Relaxed surfaces of IrCdIn (Pmmm)

Miller indices refer to the conventional cell with roughly a = 3.0 Å, b = 4.6 Å, c = 4.6 Å. A slab's termination, or an adsorbate's site, needn't be the most stable one. Unless it was free, the lattice is the bulk crystal's, which may come from another functional.

A (010) slab (6 Cd, 6 In and 6 Ir atoms), relaxed in r2SCAN:
18
Lattice="2.9806 0 0 0 9.0643 0 0 0 28.525" pbc="T T F"
Cd 1.49 0 7.088
Ir 0 0 9.416
In 1.49 2.321 9.448
In 1.49 6.744 9.448
Ir 0 4.532 9.774
Cd 1.49 0 11.778
Cd 1.49 4.532 12.03
Ir 0 0 14.131
In 1.49 2.266 14.263
In 1.49 6.798 14.263
Ir 0 4.532 14.394
Cd 1.49 0 16.495
Cd 1.49 4.532 16.747
Ir 0 0 18.751
In 1.49 2.211 19.077
Ir 0 4.532 19.109
In 1.49 6.853 19.077
Cd 1.49 4.532 21.437

A (010) slab (3 Cd, 3 In and 3 Ir atoms), relaxed in r2SCAN with the first 3 atoms held:
9
Lattice="2.9806 0 0 0 4.5322 0 0 0 26.1675" pbc="T T F"
Cd 1.49 0 11.905
Ir 0 0 14.263
In 1.49 2.266 14.263
Cd 1.49 0 7.18
Ir 0 0 9.548
In 1.49 2.266 9.562
Cd 1.49 0 16.627
Ir 0 0 18.893
In 1.49 2.266 19.164

A (001) slab (6 Cd, 6 In and 6 Ir atoms), relaxed in r2SCAN:
18
Lattice="4.715 0 0 0 5.9612 0 0 0 27.9765" pbc="T T F"
In 0 1.49 7.356
Cd 2.358 4.471 9.035
Cd 2.358 1.49 9.548
Ir 0 3.087 9.497
Ir 0 5.855 9.497
In 0 1.49 11.683
In 0 4.471 11.764
Ir 0 0 13.988
Cd 2.358 1.49 13.952
Ir 0 2.981 13.988
Cd 2.358 4.471 14.024
In 0 1.49 16.213
In 0 4.471 16.293
Cd 2.358 4.471 18.428
Ir 0 0.106 18.479
Ir 0 2.874 18.479
Cd 2.358 1.49 18.941
In 0 4.471 20.621

A (111) slab (7 Cd, 7 In and 7 Ir atoms), relaxed in r2SCAN:
21
Lattice="5.4244 0 0 1.6378 5.3323 0 0 0 27.5923" pbc="T T F"
In 2.675 0.064 6.982
Cd 0.816 2.613 7.087
Ir 7.041 5.321 7.389
Ir 5.479 4.225 9.325
Cd 4.591 1.583 9.403
In 2.803 4.179 9.417
Cd 2.98 0.327 11.585
In 1.052 3.021 11.567
Ir 3.765 2.999 11.632
Ir 2.149 1.843 13.796
In 4.861 1.843 13.796
Cd 2.968 4.509 13.796
Ir 0.533 0.687 15.96
In 3.245 0.665 16.025
Cd 1.318 3.359 16.008
Cd 5.131 2.104 18.189
In 3.132 4.839 18.175
Ir 5.881 4.793 18.267
Ir 4.319 3.697 20.203
Cd 3.481 1.073 20.505
In 1.623 3.622 20.611

A (110) slab (12 Cd, 12 In and 12 Ir atoms), relaxed in r2SCAN:
36
Lattice="5.5781 0 0 0 9.0643 0 0 0 29.4965" pbc="T T F"
Cd 3.927 0 7.262
Ir 1.119 0 7.509
In 0.631 2.524 8.155
In 0.631 6.54 8.155
Cd 2.794 4.532 9.578
Ir 5.534 0 9.67
Cd 2.722 0 9.824
Ir 0.017 4.532 9.761
In 4.803 2.193 10.948
In 4.803 6.871 10.948
Ir 4.082 4.532 12.106
Cd 1.294 4.532 12.211
Cd 1.084 0 12.253
Ir 3.881 0 12.344
In 3.186 2.345 13.478
In 3.186 6.719 13.478
Ir 2.422 0 14.694
Cd 5.166 4.532 14.677
Cd 5.198 0 14.82
Ir 2.363 4.532 14.803
In 1.6 2.187 16.018
In 1.6 6.877 16.018
Ir 0.905 4.532 17.153
Cd 3.701 4.532 17.243
Cd 3.492 0 17.285
Ir 0.703 0 17.39
In 5.561 2.339 18.548
In 5.561 6.725 18.548
Ir 4.769 0 19.736
Cd 2.064 4.532 19.672
Ir 4.83 4.532 19.827
Cd 1.991 0 19.919
In 4.155 2.008 21.341
In 4.155 7.057 21.341
Ir 3.666 4.532 21.987
Cd 0.859 4.532 22.235
